Relaxed point defects in Ba2PI (R-3m)

Each is one defect in a periodic cell, named by the atoms that it adds and removes. Nearby atoms may have rearranged, and its site needn't be the most stable one. Unless it was free, the lattice is the bulk crystal's, which may come from another functional.

I in place of one Ba atom (Ba23I13P12, charge -1), loosely relaxed in r2SCAN:
48
Lattice="9.5148 0 0 4.7574 8.24 0 0 0 24.9865" pbc="T T T"
I 4.762 8.238 0.019
Ba 9.496 5.482 2.271
Ba 4.806 5.316 2.373
Ba 7.234 1.346 2.699
Ba 2.29 1.374 2.654
P 9.538 3.023 4.037
P 4.764 2.81 4.168
P 7.47 6.899 4.174
P 11.451 6.886 4.213
I 4.638 7.348 4.811
Ba 7.195 4.199 5.843
Ba 11.852 4.192 5.847
Ba 4.688 0.172 6.029
I 7.118 1.444 8.424
I 2.342 1.469 8.448
I 9.509 5.54 8.404
I 4.761 5.44 8.467
Ba 4.758 2.772 10.838
Ba 9.506 2.777 10.842
Ba 7.115 6.91 10.828
Ba 11.915 6.905 10.825
P 4.75 0.002 12.556
P 9.504 0.027 12.557
P 11.874 4.15 12.561
P 7.133 4.157 12.565
Ba 2.364 1.387 14.166
Ba 7.111 1.39 14.166
Ba 4.735 5.503 14.171
Ba 9.498 5.505 14.188
I 4.765 2.761 16.7
I 9.519 2.761 16.697
I 7.143 6.878 16.697
I 11.897 6.878 16.695
Ba 0.026 0.018 19.15
Ba 4.787 0.014 19.156
Ba 2.407 4.143 19.167
Ba 7.168 4.144 19.162
P 2.392 1.374 20.805
P 7.158 1.382 20.806
P 4.778 5.515 20.814
P 9.533 5.5 20.833
Ba 4.761 2.74 22.462
Ba 9.529 2.726 22.482
Ba 7.145 6.874 22.502
Ba 11.903 6.876 22.497
I 4.773 0.1 24.937
I 7.141 4.046 24.903
I 2.422 4.076 24.914

P in place of one I atom (Ba24I11P13, charge -2), relaxed in r2SCAN:
48
Lattice="9.5148 0 0 4.7574 8.24 0 0 0 24.9865" pbc="T T T"
I 2.382 4.119 -0.002
I 7.137 4.119 -0.002
I 9.518 8.238 -0.002
Ba 2.186 1.257 2.182
Ba 7.326 1.268 2.197
Ba 4.766 5.697 2.199
Ba 9.526 5.497 2.447
P 4.756 2.738 3.969
P 9.514 2.749 4.115
P 7.139 6.854 4.115
P 11.894 6.857 4.109
Ba 4.746 0.055 5.625
Ba 2.431 4.063 5.63
Ba 7.06 4.064 5.628
Ba 14.264 8.229 5.698
I 2.391 1.374 8.311
I 7.134 1.374 8.314
I 4.76 5.482 8.312
I 9.523 5.495 8.305
Ba 4.771 2.756 10.809
Ba 9.529 2.757 10.801
Ba 7.151 6.874 10.801
Ba 11.906 6.874 10.8
P 2.379 4.12 12.49
P 7.14 4.119 12.49
P 4.759 8.239 12.491
P 9.518 8.237 12.49
Ba 2.373 1.364 14.176
Ba 7.123 1.365 14.177
Ba 4.748 5.478 14.176
Ba 9.505 5.481 14.175
I 4.759 2.744 16.676
I 9.521 2.752 16.679
I 7.148 6.86 16.679
I 11.892 6.864 16.677
Ba 0.022 0.008 19.283
Ba 7.226 4.168 19.358
Ba 11.859 4.169 19.359
Ba 9.543 8.181 19.357
P 2.391 1.375 20.877
P 7.147 1.379 20.872
P 4.773 5.489 20.869
P 9.53 5.498 21.013
Ba 4.76 2.74 22.537
Ba 9.52 2.54 22.785
Ba 6.964 6.964 22.786
Ba 12.1 6.977 22.804
P 4.766 8.237 24.984

P in place of one I atom (Ba24I11P13, charge -1, atomic moments summing to 0.4 μB), relaxed in r2SCAN:
48
Lattice="9.5148 0 0 4.7574 8.24 0 0 0 24.9865" pbc="T T T"
I 2.38 4.121 -0.002
I 7.137 4.121 -0.002
P 4.765 8.238 -0.001
Ba 2.227 1.285 2.287
Ba 7.273 1.304 2.285
Ba 4.765 5.63 2.281
Ba 9.515 5.491 2.452
P 4.719 2.71 3.961
P 9.497 2.744 4.12
P 7.122 6.841 4.111
P 11.889 6.854 4.103
Ba 4.728 0.015 5.669
Ba 2.393 4.069 5.674
Ba 7.043 4.056 5.659
Ba 14.252 8.221 5.743
I 2.382 1.372 8.294
I 7.125 1.373 8.289
I 4.756 5.479 8.287
I 9.505 5.483 8.274
Ba 4.772 2.755 10.81
Ba 9.529 2.757 10.801
Ba 7.152 6.873 10.802
Ba 11.906 6.873 10.8
P 2.381 4.119 12.49
P 7.141 4.118 12.49
P 4.761 8.239 12.492
P 9.519 8.237 12.49
Ba 2.376 1.365 14.179
Ba 7.124 1.365 14.179
Ba 4.751 5.477 14.178
Ba 9.507 5.481 14.173
I 4.772 2.752 16.712
I 9.525 2.758 16.691
I 7.159 6.864 16.695
I 11.897 6.865 16.691
Ba 0.034 0.017 19.239
Ba 7.242 4.175 19.328
Ba 11.894 4.163 19.315
Ba 9.558 8.222 19.314
P 2.397 1.378 20.884
P 7.165 1.391 20.876
P 4.791 5.496 20.865
P 9.567 5.527 21.021
Ba 4.77 2.746 22.531
Ba 9.522 2.607 22.704
Ba 7.019 6.929 22.705
Ba 12.056 6.946 22.702
I 9.518 8.235 24.98

P in place of one Ba atom (Ba23I12P13, charge +1), loosely relaxed in r2SCAN:
48
Lattice="9.5148 0 0 4.7574 8.24 0 0 0 24.9865" pbc="T T T"
I 9.508 8.142 0.028
I 9.464 0.019 0.078
I 2.481 4.018 0.14
I 7.214 4.259 0.053
Ba 6.974 1.534 2.34
Ba 2.421 1.184 2.534
Ba 9.719 5.505 2.455
Ba 4.891 5.579 2.555
P 7.422 6.635 4.039
P 9.37 2.276 4.183
P 4.631 2.814 4.193
P 12.123 7.287 4.2
P 9.007 0.275 4.962
Ba 4.687 0.073 5.967
Ba 2.413 4.038 6.045
Ba 7.01 4.062 5.994
I 9.487 5.488 8.23
I 2.334 1.362 8.283
I 7.073 1.351 8.317
I 4.709 5.449 8.277
Ba 4.738 2.737 10.848
Ba 9.49 2.727 10.829
Ba 7.103 6.87 10.832
Ba 11.89 6.873 10.829
P 7.118 4.116 12.479
P 11.852 4.113 12.477
P 9.486 8.21 12.481
P 14.247 8.229 12.486
Ba 7.093 1.356 14.148
Ba 4.718 5.466 14.147
Ba 2.346 1.356 14.15
Ba 9.478 5.471 14.156
I 4.743 2.737 16.667
I 9.496 2.732 16.664
I 7.12 6.858 16.667
I 11.874 6.863 16.666
Ba 4.76 0.002 19.142
Ba 9.514 0.002 19.139
Ba 7.139 4.113 19.139
Ba 11.886 4.12 19.134
P 2.372 1.375 20.837
P 4.746 5.473 20.827
P 9.501 5.488 20.84
P 7.133 1.356 20.855
Ba 4.741 2.73 22.449
Ba 7.1 6.86 22.436
Ba 9.505 2.734 22.463
Ba 11.886 6.829 22.455

P in place of one Ba atom (Ba23I12P13, charge +3), loosely relaxed in r2SCAN:
48
Lattice="9.5148 0 0 4.7574 8.24 0 0 0 24.9865" pbc="T T T"
I 14.267 8.235 0.029
I 7.174 4.152 0.108
I 11.736 4.224 0.118
I 9.521 8.107 0.111
Ba 2.424 1.419 2.382
Ba 7.122 1.376 2.429
Ba 4.736 5.475 2.413
Ba 9.406 5.499 2.437
P 4.771 2.755 4.145
P 9.548 2.208 4.326
P 6.707 7.147 4.289
P 12.41 7.161 4.429
P 0.043 0.009 4.782
Ba 4.755 0.146 6.001
Ba 2.499 4.024 6.009
Ba 6.97 4.03 6.056
I 9.512 5.492 8.135
I 2.395 1.37 8.313
I 7.08 1.372 8.343
I 4.725 5.44 8.345
Ba 9.505 2.729 10.788
Ba 7.119 6.874 10.794
Ba 11.893 6.878 10.806
Ba 4.744 2.731 10.865
P 7.13 4.112 12.466
P 11.843 4.115 12.495
P 9.485 8.193 12.496
P 14.25 8.231 12.458
Ba 2.336 1.336 14.176
Ba 7.091 1.342 14.161
Ba 4.723 5.469 14.158
Ba 9.461 5.463 14.183
I 4.742 2.739 16.642
I 9.493 2.725 16.648
I 7.11 6.857 16.65
I 11.878 6.86 16.645
Ba 4.752 0.002 19.096
Ba 9.509 0.003 19.11
Ba 7.135 4.121 19.109
Ba 11.886 4.121 19.101
P 2.368 1.368 20.824
P 7.103 1.373 20.836
P 4.742 5.467 20.835
P 9.498 5.488 20.812
Ba 9.484 2.724 22.436
Ba 7.102 6.85 22.437
Ba 11.87 6.85 22.428
Ba 4.716 2.722 22.459

P in place of one Ba atom (Ba23I12P13, charge -1), relaxed in r2SCAN:
48
Lattice="9.5148 0 0 4.7574 8.24 0 0 0 24.9865" pbc="T T T"
Ba 6.94 1.452 2.374
Ba 9.787 5.283 2.515
Ba 2.28 1.09 2.67
Ba 4.92 5.756 2.704
P 7.667 6.616 4.124
P 9.275 2.428 4.175
P 4.587 2.867 4.183
P 11.944 7.202 4.176
P 9.141 0.164 4.437
Ba 4.745 0.083 5.913
Ba 7.075 4.069 5.882
Ba 11.845 4.129 5.886
I 2.359 1.436 8.381
I 7.099 1.392 8.439
I 4.698 5.432 8.379
I 9.474 5.506 8.364
Ba 4.734 2.747 10.81
Ba 9.497 2.741 10.811
Ba 7.091 6.879 10.79
Ba 11.885 6.868 10.809
P 7.115 4.128 12.523
P 11.854 4.118 12.54
P 9.476 8.211 12.52
P 14.242 8.234 12.519
Ba 7.088 1.358 14.141
Ba 2.34 1.353 14.151
Ba 4.719 5.475 14.151
Ba 9.471 5.474 14.17
I 4.745 2.738 16.68
I 9.493 2.733 16.678
I 7.121 6.858 16.688
I 11.879 6.866 16.677
Ba 0.008 0 19.17
Ba 4.769 0.006 19.174
Ba 2.38 4.119 19.164
Ba 7.145 4.111 19.169
P 2.376 1.373 20.821
P 7.146 1.357 20.835
P 4.75 5.472 20.808
P 9.506 5.489 20.82
Ba 4.757 2.717 22.507
Ba 9.515 2.742 22.518
Ba 11.885 6.827 22.511
Ba 7.104 6.854 22.488
I 9.477 0.013 24.933
I 2.504 4.042 24.968
I 7.142 4.199 24.966
I 9.452 8.138 24.95

P in place of one Ba atom (Ba23I12P13, charge -3), loosely relaxed in r2SCAN:
48
Lattice="9.5148 0 0 4.7574 8.24 0 0 0 24.9865" pbc="T T T"
Ba 9.362 5.416 2.19
Ba 2.375 1.379 2.738
Ba 7.3 1.37 2.726
Ba 4.836 5.641 2.706
P 11.536 6.655 3.655
P 9.606 2.998 4.078
P 7.386 6.843 4.085
P 4.85 2.805 4.213
P 12.904 7.435 5.086
Ba 11.954 4.311 5.745
Ba 9.713 8.191 5.732
Ba 7.257 4.208 5.812
I 9.565 5.524 8.432
I 2.455 1.419 8.457
I 7.14 1.452 8.535
I 4.819 5.466 8.539
Ba 4.784 2.766 10.825
Ba 9.556 2.755 10.816
Ba 7.16 6.907 10.817
Ba 11.947 6.905 10.811
P 0.024 0.015 12.587
P 4.782 0.004 12.599
P 7.169 4.141 12.601
P 11.906 4.145 12.599
Ba 2.392 1.381 14.193
Ba 7.147 1.382 14.196
Ba 4.77 5.496 14.196
Ba 9.528 5.501 14.2
I 4.77 2.756 16.708
I 9.535 2.763 16.693
I 7.156 6.883 16.696
I 11.902 6.879 16.703
Ba 0.017 0.021 19.166
Ba 4.789 0.025 19.187
Ba 2.405 4.149 19.191
Ba 7.168 4.144 19.186
P 2.373 1.377 20.789
P 7.163 1.386 20.79
P 4.778 5.518 20.786
P 9.534 5.516 20.831
Ba 4.745 2.745 22.478
Ba 9.529 2.756 22.52
Ba 7.142 6.882 22.522
Ba 11.904 6.876 22.547
I 4.774 0.084 24.855
I 2.459 4.104 24.857
I 7.009 4.059 24.872
I 0.049 0.036 24.963

P in place of one Ba atom (Ba23I12P13, charge -2, atomic moments summing to 0.4 μB), loosely relaxed in r2SCAN:
48
Lattice="9.5148 0 0 4.7574 8.24 0 0 0 24.9865" pbc="T T T"
Ba 9.359 5.418 2.216
Ba 2.39 1.389 2.718
Ba 7.288 1.403 2.732
Ba 4.852 5.613 2.715
P 11.563 6.67 3.69
P 9.589 2.993 4.086
P 7.368 6.846 4.081
P 4.845 2.796 4.217
P 12.903 7.412 5.149
Ba 2.458 4.244 5.787
Ba 7.24 4.217 5.836
Ba 9.685 8.219 5.76
I 2.471 1.429 8.415
I 9.588 5.535 8.411
I 7.135 1.459 8.513
I 4.817 5.46 8.512
Ba 4.788 2.77 10.817
Ba 9.56 2.759 10.796
Ba 7.164 6.91 10.8
Ba 11.953 6.91 10.801
P 0.032 0.023 12.563
P 4.784 0.002 12.578
P 7.18 4.149 12.571
P 11.906 4.149 12.578
Ba 2.395 1.384 14.173
Ba 7.149 1.389 14.163
Ba 4.777 5.497 14.162
Ba 9.528 5.501 14.186
I 4.776 2.762 16.704
I 9.526 2.761 16.702
I 7.152 6.876 16.702
I 11.906 6.881 16.7
Ba 0.017 0.021 19.161
Ba 4.786 0.023 19.179
Ba 2.401 4.148 19.181
Ba 7.168 4.147 19.182
P 2.373 1.376 20.795
P 7.159 1.386 20.807
P 4.773 5.516 20.805
P 9.531 5.513 20.836
Ba 4.74 2.741 22.486
Ba 9.522 2.748 22.531
Ba 7.132 6.878 22.533
Ba 11.908 6.88 22.541
I 4.769 0.084 24.891
I 2.454 4.097 24.885
I 7.02 4.056 24.886
I 0.032 0.03 24.974

Ba in place of one I atom (Ba25I11P12, charge +1, atomic moments summing to 0.5 μB), loosely relaxed in r2SCAN:
48
Lattice="9.5148 0 0 4.7574 8.24 0 0 0 24.9865" pbc="T T T"
I 4.829 0.016 0.014
I 11.835 4.168 0.001
Ba 2.358 1.299 2.571
Ba 7.154 1.309 2.601
Ba 9.511 5.453 2.589
Ba 4.773 5.327 2.769
P 9.509 2.7 4.224
P 11.891 6.794 4.233
P 4.752 2.629 4.271
P 7.137 6.803 4.252
Ba 4.741 8.176 5.919
Ba 2.339 4.032 5.956
Ba 7.139 4.037 5.959
Ba 9.504 8.139 5.954
I 2.376 1.323 8.384
I 7.131 1.325 8.382
I 9.509 5.449 8.39
I 4.748 5.458 8.366
Ba 9.524 2.758 10.849
Ba 4.768 2.76 10.862
Ba 7.15 6.88 10.857
Ba 11.898 6.88 10.856
P 4.759 0.013 12.533
P 9.515 0.017 12.491
P 7.147 4.133 12.509
P 11.884 4.133 12.508
Ba 2.353 1.39 14.149
Ba 4.749 5.515 14.115
Ba 7.146 1.389 14.15
Ba 9.507 5.499 14.173
I 4.765 2.87 16.583
I 9.523 2.822 16.714
I 7.062 6.938 16.653
I 11.985 6.933 16.657
Ba 4.777 0.146 18.876
Ba 2.473 4.247 19.07
Ba 7.059 4.244 19.061
Ba 9.536 0.132 19.192
P 9.51 5.533 20.553
P 2.467 1.53 20.687
P 7.068 1.527 20.677
P 4.771 5.686 21.191
Ba 11.561 7.063 22.231
Ba 7.454 7.078 22.268
Ba 9.516 2.761 22.402
Ba 4.773 2.764 22.471
Ba 4.709 6.59 24.286
I 7.19 4.238 24.967

Ba in place of one I atom (Ba25I11P12, charge +3), relaxed in r2SCAN:
48
Lattice="9.5148 0 0 4.7574 8.24 0 0 0 24.9865" pbc="T T T"
I 5.204 0.057 -0.002
I 11.65 3.822 0.013
Ba 9.48 5.566 2.69
Ba 7.066 1.46 2.822
Ba 4.697 5.522 2.842
Ba 2.473 1.585 2.967
P 7.106 6.966 4.242
P 9.493 2.833 4.313
P 11.832 6.941 4.31
P 4.793 2.85 4.478
Ba 9.47 0.06 6.044
Ba 4.729 0.023 6.117
Ba 7.159 4.227 6.112
Ba 11.836 4.22 6.132
I 2.344 1.399 8.412
I 7.122 1.406 8.417
I 4.743 5.545 8.42
I 9.495 5.533 8.462
Ba 9.502 2.743 10.876
Ba 4.745 2.753 10.868
Ba 7.117 6.858 10.864
Ba 11.883 6.859 10.856
P 7.12 4.107 12.53
P 11.869 4.111 12.525
P 9.493 8.215 12.495
P 14.244 8.208 12.486
Ba 2.334 1.324 14.065
Ba 7.115 1.328 14.073
Ba 4.734 5.473 14.105
Ba 9.486 5.476 14.126
I 4.696 2.568 16.524
I 9.502 2.575 16.591
I 7.073 6.886 16.689
I 11.916 6.851 16.667
Ba 7.048 3.933 18.703
Ba 2.393 3.998 18.758
Ba 9.538 8.168 18.924
Ba 14.233 8.2 19.071
P 9.598 5.314 20.358
P 4.604 5.323 20.536
P 7.041 1.33 20.711
P 2.171 1.082 21.424
Ba 7.183 6.284 21.835
Ba 9.307 2.929 22.234
Ba 11.783 6.714 22.211
Ba 4.751 2.755 22.369
Ba 1.871 0.395 24.393
I 6.775 4.881 24.95

Ba in place of one I atom (Ba25I11P12, charge -1), relaxed in r2SCAN:
48
Lattice="9.5148 0 0 4.7574 8.24 0 0 0 24.9865" pbc="T T T"
I 7.183 4.099 0.039
Ba 7.161 1.31 2.481
Ba 4.752 5.523 2.465
Ba 9.517 5.476 2.516
Ba 2.425 1.351 2.635
P 4.767 2.725 4.174
P 9.506 2.723 4.223
P 7.141 6.818 4.248
P 11.882 6.825 4.22
Ba 2.367 4.093 5.862
Ba 7.126 4.078 5.861
Ba 4.737 8.2 5.853
Ba 9.517 8.202 5.865
I 2.379 1.363 8.386
I 7.14 1.36 8.394
I 4.759 5.478 8.39
I 9.516 5.478 8.39
Ba 4.77 2.75 10.885
Ba 9.533 2.759 10.864
Ba 7.156 6.87 10.863
Ba 11.9 6.866 10.867
P 7.146 4.121 12.545
P 11.892 4.122 12.538
P 4.759 8.238 12.514
P 9.52 8.228 12.536
Ba 2.362 1.361 14.194
Ba 7.144 1.359 14.203
Ba 4.753 5.505 14.199
Ba 9.508 5.486 14.236
I 4.754 2.746 16.609
I 9.53 2.697 16.681
I 7.111 6.913 16.692
I 11.891 6.879 16.707
Ba 7.094 4.096 19.033
Ba 2.448 4.048 19.147
Ba 4.72 0.159 19.158
Ba 14.248 8.239 19.261
P 9.58 5.585 20.482
P 4.758 5.455 20.828
P 7.119 1.398 20.877
P 2.239 1.306 21.136
Ba 9.342 3.182 22.258
Ba 7.362 6.555 22.325
Ba 11.825 6.816 22.466
Ba 4.782 2.781 22.592
Ba 0.6 0.424 23.977
I 11.724 3.927 24.967
I 9.347 8.167 24.953

Ba in place of one I atom (Ba25I11P12, charge -3), loosely relaxed in r2SCAN:
48
Lattice="9.5148 0 0 4.7574 8.24 0 0 0 24.9865" pbc="T T T"
I 9.513 8.237 -0.002
Ba 9.514 5.489 2.485
Ba 2.449 1.403 2.55
Ba 7.038 1.406 2.604
Ba 4.743 5.385 2.608
P 9.507 2.768 4.22
P 7.157 6.834 4.225
P 11.87 6.845 4.199
P 4.738 2.73 4.31
Ba 4.754 8.231 5.781
Ba 7.157 4.119 5.903
Ba 11.846 4.114 5.895
Ba 9.498 8.192 5.889
I 2.368 1.364 8.363
I 7.145 1.361 8.367
I 4.753 5.504 8.371
I 9.512 5.486 8.407
Ba 9.523 2.745 10.831
Ba 4.765 2.751 10.826
Ba 7.139 6.873 10.828
Ba 11.904 6.872 10.827
P 2.38 4.12 12.49
P 7.14 4.119 12.488
P 4.76 8.238 12.49
P 9.518 8.236 12.49
Ba 2.376 1.367 14.149
Ba 7.137 1.366 14.148
Ba 4.756 5.489 14.147
Ba 9.511 5.486 14.159
I 4.767 2.745 16.579
I 9.527 2.735 16.614
I 7.137 6.88 16.621
I 11.907 6.871 16.624
Ba 4.788 0.045 19.084
Ba 2.438 4.117 19.089
Ba 7.13 4.113 19.078
Ba 0.017 0.007 19.204
P 9.551 5.509 20.677
P 2.418 1.389 20.792
P 7.126 1.399 20.762
P 4.78 5.468 20.762
Ba 9.542 2.851 22.38
Ba 7.249 6.825 22.386
Ba 11.846 6.83 22.449
Ba 4.773 2.752 22.506
I 2.38 4.121 24.982
I 7.138 4.12 24.983
Ba 4.772 8.232 24.973

Ba in place of one I atom (Ba25I11P12, charge +2, atomic moments summing to 0.2 μB), loosely relaxed in r2SCAN:
48
Lattice="9.5148 0 0 4.7574 8.24 0 0 0 24.9865" pbc="T T T"
I 4.77 0.05 0.002
Ba 2.384 1.326 2.64
Ba 7.141 1.314 2.65
Ba 9.522 5.457 2.648
Ba 4.772 5.323 2.879
P 9.511 2.701 4.24
P 4.765 2.633 4.328
P 7.132 6.815 4.257
P 11.904 6.801 4.256
Ba 2.333 4.031 6.018
Ba 7.161 4.04 6.019
Ba 9.509 8.141 6.007
Ba 4.746 8.2 5.981
I 2.376 1.327 8.398
I 7.133 1.335 8.398
I 4.755 5.472 8.372
I 9.51 5.455 8.411
Ba 9.522 2.759 10.844
Ba 4.765 2.764 10.857
Ba 7.148 6.885 10.854
Ba 11.899 6.885 10.852
P 4.758 0.018 12.535
P 9.514 0.023 12.495
P 7.146 4.137 12.504
P 11.881 4.136 12.505
Ba 2.356 1.396 14.125
Ba 7.142 1.396 14.125
Ba 4.748 5.516 14.087
Ba 9.505 5.503 14.141
I 4.765 2.9 16.585
I 7.058 6.932 16.645
I 11.986 6.94 16.645
I 9.526 2.845 16.727
Ba 4.766 0.156 18.793
Ba 7.092 4.239 19.004
Ba 11.959 4.246 19.013
Ba 9.528 0.139 19.09
P 9.511 5.559 20.535
P 2.454 1.523 20.636
P 7.079 1.522 20.653
P 4.757 5.759 21.269
Ba 7.477 7.11 22.221
Ba 11.532 7.108 22.205
Ba 9.515 2.788 22.328
Ba 4.767 2.735 22.402
Ba 4.721 6.299 24.291
I 11.782 4.08 24.982
I 7.263 4.19 24.96

Ba in place of one I atom (Ba25I11P12, charge -2, atomic moments summing to 0.2 μB), relaxed in r2SCAN:
48
Lattice="9.5148 0 0 4.7574 8.24 0 0 0 24.9865" pbc="T T T"
I 2.381 4.118 0.001
I 7.138 4.121 0
Ba 2.439 1.397 2.543
Ba 9.518 5.492 2.502
Ba 7.069 1.381 2.591
Ba 4.737 5.426 2.602
P 9.508 2.758 4.225
P 7.149 6.844 4.23
P 11.858 6.841 4.237
P 4.742 2.726 4.281
Ba 4.748 8.224 5.8
Ba 7.149 4.115 5.868
Ba 11.85 4.102 5.882
Ba 9.487 8.198 5.89
I 2.371 1.358 8.369
I 7.14 1.357 8.383
I 4.75 5.5 8.376
I 9.52 5.488 8.403
Ba 9.523 2.745 10.84
Ba 4.772 2.753 10.824
Ba 7.142 6.868 10.839
Ba 11.909 6.871 10.833
P 2.384 4.117 12.492
P 7.14 4.117 12.492
P 4.762 8.237 12.492
P 9.519 8.239 12.491
Ba 7.14 1.367 14.145
Ba 4.759 5.491 14.146
Ba 2.372 1.364 14.152
Ba 9.51 5.485 14.157
I 9.531 2.735 16.601
I 4.763 2.751 16.577
I 7.138 6.878 16.606
I 11.91 6.876 16.616
Ba 4.798 0.038 19.099
Ba 2.434 4.134 19.105
Ba 7.136 4.12 19.116
Ba 0.022 0.012 19.185
P 9.543 5.507 20.701
P 2.424 1.395 20.751
P 7.136 1.392 20.755
P 4.777 5.478 20.759
Ba 9.545 2.812 22.382
Ba 11.845 6.839 22.44
Ba 7.22 6.851 22.386
Ba 4.766 2.744 22.48
I 4.759 -0.001 24.981
Ba 4.771 8.237 24.977

Ba in place of one P atom (Ba25I12P11, charge +1, atomic moments summing to 0.7 μB), relaxed in r2SCAN:
48
Lattice="9.5148 0 0 4.7574 8.24 0 0 0 24.9865" pbc="T T T"
I 4.768 0.071 0.012
Ba 2.366 1.548 2.424
Ba 7.176 1.556 2.424
Ba 4.759 5.701 2.393
Ba 9.533 5.637 2.454
P 4.754 2.998 4.035
P 7.14 7.035 4.1
P 11.882 7.056 4.105
P 9.523 2.878 4.195
Ba 4.731 0.315 5.616
Ba 7.113 4.313 5.72
Ba 11.909 4.316 5.736
Ba 9.51 0.109 5.774
I 9.531 6.136 7.927
I 4.793 5.241 8.448
I 2.166 1.311 8.524
I 7.307 1.197 8.56
Ba 9.323 3.672 9.992
Ba 4.74 2.365 10.836
Ba 11.729 6.488 10.829
Ba 7.247 6.525 10.919
Ba 9.589 1.147 11.875
P 2.195 3.632 12.41
P 7.242 3.63 12.462
P 9.565 7.986 12.639
Ba 4.724 5.182 14.108
Ba 9.478 5.147 14.215
Ba 2.585 1.148 14.51
Ba 6.929 1.135 14.518
I 7.114 6.591 16.649
I 11.924 6.58 16.637
I 9.527 2.599 16.74
I 4.779 2.725 16.777
Ba 2.39 4.073 19.244
Ba 7.178 4.074 19.246
Ba 4.779 8.158 19.199
Ba 9.535 8.165 19.21
P 2.389 1.316 20.823
P 7.148 1.315 20.824
P 4.773 5.445 20.862
P 9.533 5.463 20.87
Ba 4.76 2.696 22.495
Ba 9.515 2.706 22.492
Ba 7.14 6.84 22.511
Ba 11.903 6.84 22.513
I 9.524 0.102 24.962
I 7.15 4.189 24.968
I 11.889 4.186 24.968

Ba in place of one P atom (Ba25I12P11, charge +3), relaxed in r2SCAN:
48
Lattice="9.5148 0 0 4.7574 8.24 0 0 0 24.9865" pbc="T T T"
I 4.824 0.134 0.04
Ba 4.784 5.724 2.228
Ba 2.38 1.636 2.339
Ba 7.236 1.593 2.372
Ba 9.618 5.698 2.372
P 7.197 7.158 3.927
P 4.762 3.002 3.955
P 12 7.08 4.056
P 9.476 3.009 4.382
Ba 6.986 4.564 5.43
Ba 4.869 0.284 5.516
Ba 0.12 0.165 5.672
Ba 12.01 4.382 5.673
I 8.895 6.677 8.353
I 1.928 1.992 8.542
I 4.972 4.92 8.521
I 7.443 0.328 8.62
Ba 8.268 3.486 8.704
Ba 4.68 2.189 10.956
Ba 11.521 6.108 10.977
Ba 6.949 6.51 11.205
Ba 9.723 1.852 11.593
P 7.275 3.62 12.275
P 9.418 7.786 12.74
P 2.463 3.609 12.84
Ba 7.002 0.993 14.358
Ba 4.779 5.085 14.367
Ba 9.497 5.064 14.444
Ba 2.628 1.063 14.746
I 11.942 6.581 16.639
I 9.446 2.393 16.67
I 7.141 6.494 16.739
I 4.953 2.584 16.806
Ba 2.468 4.074 19.291
Ba 7.236 4.056 19.337
Ba 4.825 8.155 19.29
Ba 9.61 8.165 19.28
P 2.456 1.323 20.831
P 7.204 1.319 20.878
P 4.832 5.446 20.901
P 9.607 5.464 20.881
Ba 4.818 2.711 22.534
Ba 9.588 2.727 22.504
Ba 7.216 6.859 22.539
Ba 11.958 6.86 22.546
I 11.917 4.228 24.945
I 9.575 0.161 24.954
I 7.249 4.224 24.98

Ba in place of one P atom (Ba25I12P11, charge -1, atomic moments summing to 0.7 μB), loosely relaxed in r2SCAN:
48
Lattice="9.5148 0 0 4.7574 8.24 0 0 0 24.9865" pbc="T T T"
I 0 -0.001 -0.001
I 4.757 -0.001 -0.001
I 2.378 4.121 -0.002
I 7.135 4.121 -0.002
Ba 2.381 1.377 2.488
Ba 7.153 1.38 2.49
Ba 4.769 5.512 2.486
Ba 9.525 5.506 2.5
P 4.755 2.749 4.101
P 9.516 2.745 4.148
P 7.132 6.869 4.15
P 11.896 6.867 4.156
Ba 4.746 0.027 5.813
Ba 2.397 4.094 5.819
Ba 7.104 4.099 5.817
Ba 14.264 8.236 5.856
I 9.516 5.491 8.203
I 2.398 1.386 8.282
I 7.087 1.401 8.264
I 4.755 5.443 8.258
Ba 9.515 2.94 10.694
Ba 7.304 6.775 10.692
Ba 11.75 6.788 10.682
Ba 4.761 2.752 10.825
Ba -0.001 -0.001 12.488
P 4.755 -0.001 12.487
P 7.134 4.121 12.486
P 11.891 4.12 12.487
Ba 9.507 5.487 14.152
Ba 2.52 1.454 14.292
Ba 6.964 1.466 14.281
Ba 4.753 5.297 14.279
I 9.515 2.797 16.713
I 7.177 6.843 16.714
I 11.873 6.856 16.689
I 4.756 2.748 16.772
Ba 0.006 0.007 19.121
Ba 7.167 4.138 19.164
Ba 11.873 4.144 19.167
Ba 9.524 8.215 19.164
P 2.374 1.369 20.824
P 7.139 1.368 20.831
P 4.756 5.497 20.83
P 9.514 5.495 20.879
Ba 4.744 2.736 22.475
Ba 9.503 2.73 22.49
Ba 7.117 6.859 22.493
Ba 11.891 6.86 22.493

Ba in place of one P atom (Ba25I12P11, charge -3), relaxed in r2SCAN:
48
Lattice="9.5148 0 0 4.7574 8.24 0 0 0 24.9865" pbc="T T T"
I 7.135 4.123 -0.002
I 11.893 4.122 -0.002
Ba 4.768 5.485 2.449
Ba 2.381 1.354 2.451
Ba 7.149 1.357 2.45
Ba 9.523 5.48 2.462
P 4.756 2.744 4.089
P 9.514 2.742 4.121
P 7.133 6.865 4.122
P 11.897 6.866 4.117
Ba 2.382 4.103 5.76
Ba 7.113 4.097 5.766
Ba 9.51 8.238 5.759
Ba 14.261 8.228 5.793
I 2.423 1.403 8.243
I 7.093 1.398 8.255
I 4.756 5.447 8.254
I 9.507 5.492 8.268
Ba 9.526 2.859 10.734
Ba 7.239 6.826 10.739
Ba 11.779 6.807 10.732
Ba 4.753 2.743 10.851
P 4.755 -0.001 12.489
P 7.134 4.12 12.488
P 11.891 4.12 12.488
Ba 14.27 8.239 12.487
Ba 9.515 5.495 14.126
Ba 2.487 1.432 14.245
Ba 7.03 1.414 14.236
Ba 4.742 5.381 14.242
I 4.76 2.749 16.706
I 9.514 2.793 16.723
I 7.177 6.842 16.722
I 11.849 6.837 16.735
Ba 0.009 0.013 19.188
Ba 4.761 0.003 19.219
Ba 7.158 4.142 19.215
Ba 11.889 4.136 19.221
P 2.375 1.373 20.86
P 7.137 1.375 20.856
P 4.757 5.499 20.858
P 9.514 5.497 20.889
Ba 4.747 2.76 22.514
Ba 9.503 2.755 22.525
Ba 7.122 6.883 22.529
Ba 11.89 6.886 22.527
I 4.756 -0.001 24.983
I 4.758 8.238 24.983
